Relaxed point defects in CdSnIn10Te12Se6 (P1)

Each is one defect in a periodic cell, named by the atoms that it adds and removes. Nearby atoms may have rearranged, and its site needn't be the most stable one. Unless it was free, the lattice is the bulk crystal's, which may come from another functional.

One interstitial Ag atom (AgCd2In20Se12Sn2Te24, net moment 0.8 μB), relaxed in r2SCAN+rVV10 with the lattice free:
61
Lattice="4.3438 9.9003 7.1011 -12.9203 0.0133 0.0025 17.1843 -12.4446 7.1675" pbc="T T T"
Ag -0.772 -1.31 3.179
In -2.652 -5.336 3.541
In 3.886 -1.65 3.514
In -2.677 2.193 3.513
In 1.873 -5.033 3.579
In -4.647 -1.309 3.596
In 1.863 2.48 3.633
Te -0.529 3.897 4.221
Te 5.931 -7.368 4.331
Te 5.943 0.112 4.335
Te 7.91 -4.009 4.376
Te -0.51 -3.79 4.446
Te 1.589 -0.219 4.446
Te -5.014 3.476 4.407
Se 3.985 3.525 4.521
Se 10.373 -7.686 4.562
Se 3.919 -3.945 4.621
Se -2.613 -0.129 4.648
Sn 5.907 -7.701 7.123
In 5.863 -0.207 7.146
Sn -0.571 3.436 7.132
Cd -6.991 7.208 7.07
In 1.955 7.304 7.119
In 8.433 -11.463 7.232
In 12.297 -11.37 7.155
In 1.846 -7.657 7.197
In 8.399 -3.822 7.187
In -4.598 3.546 7.212
Cd 12.291 -3.911 7.315
In 1.965 -0.313 7.312
Se 3.937 8.752 7.745
Te 2.052 4.551 7.839
Te 14.863 -10.425 7.901
Te 8.401 -6.66 7.867
Te 2.006 -3.053 7.908
Te 5.82 -2.926 7.939
Te 8.423 0.765 7.879
Te 5.802 4.509 7.933
Te -4.432 8.16 7.852
Te -0.59 8.25 7.902
Te 5.848 -10.395 7.973
Te 12.284 -6.676 7.985
Te -0.639 0.58 7.991
Se 3.95 -6.43 8.093
Se 3.908 1.092 8.138
Se 10.345 -10.093 8.177
Se 10.302 -2.536 8.151
Se -2.555 4.702 8.241
In 8.158 -6.548 10.727
In 14.615 -2.925 10.681
In 6.161 -2.57 10.741
In 8.097 0.818 10.672
In 12.67 1.051 10.75
In 12.574 -6.275 10.755
Te 10.245 -4.848 11.418
Te 18.659 -5.284 11.475
Te 12.227 -1.614 11.546
Te 16.707 -1.177 11.456
Te 5.776 2.179 11.5
Se 14.689 -5.248 11.735
Se 8.229 -1.48 11.742
